Relaxed surfaces of ScYSiS (Cmcm)

Miller indices refer to the conventional cell with roughly a = 3.9 Å, b = 20.8 Å, c = 3.7 Å. A slab's termination, or an adsorbate's site, needn't be the most stable one. Unless it was free, the lattice is the bulk crystal's, which may come from another functional.

A (010) slab with S2Y2 beyond the crystal's formula (4 S, 2 Sc, 2 Si and 4 Y atoms), relaxed in PBEsol:
12
Lattice="3.7512 0 0 0 3.9087 0 0 0 28.5657" pbc="T T F"
S 2.813 1.954 7.599
Y 0.938 0 7.921
S 0.938 0 10.491
Y 2.813 1.954 10.497
Sc 0.938 0 12.966
Si 2.813 1.954 13.468
Si 0.938 1.954 15.098
Sc 2.813 0 15.6
S 2.813 0 18.075
Y 0.938 1.954 18.068
Y 2.813 0 20.645
S 0.938 1.954 20.967

A (010) slab (2 S, 2 Sc, 2 Si and 2 Y atoms), relaxed in PBEsol:
8
Lattice="3.7512 0 0 0 3.9087 0 0 0 23.0635" pbc="T T F"
S 0.938 0 7.522
Y 2.813 1.954 7.922
Sc 0.938 0 10.187
Si 2.813 1.954 10.715
Si 0.938 1.954 12.348
Sc 2.813 0 12.876
Y 0.938 1.954 15.142
S 2.813 0 15.542

A (010) slab with S4Y2 beyond the crystal's formula (8 S, 4 Sc, 4 Si and 6 Y atoms), relaxed in PBEsol:
22
Lattice="3.7512 0 0 0 7.8173 0 0 0 28.5657" pbc="T T F"
Y 0.938 0 7.763
S 2.813 1.854 7.811
S 2.813 5.963 7.811
S 0.938 0 10.447
Y 2.813 1.993 10.422
S 0.938 3.909 10.428
Y 2.813 5.825 10.422
Sc 0.938 0 12.989
Sc 0.938 3.909 12.986
Si 2.813 1.946 13.442
Si 2.813 5.872 13.442
Si 0.938 1.946 15.124
Si 0.938 5.872 15.124
Sc 2.813 0 15.577
Sc 2.813 3.909 15.579
S 2.813 0 18.119
Y 0.938 1.993 18.144
S 2.813 3.909 18.137
Y 0.938 5.825 18.144
Y 2.813 0 20.803
S 0.938 1.854 20.755
S 0.938 5.963 20.755
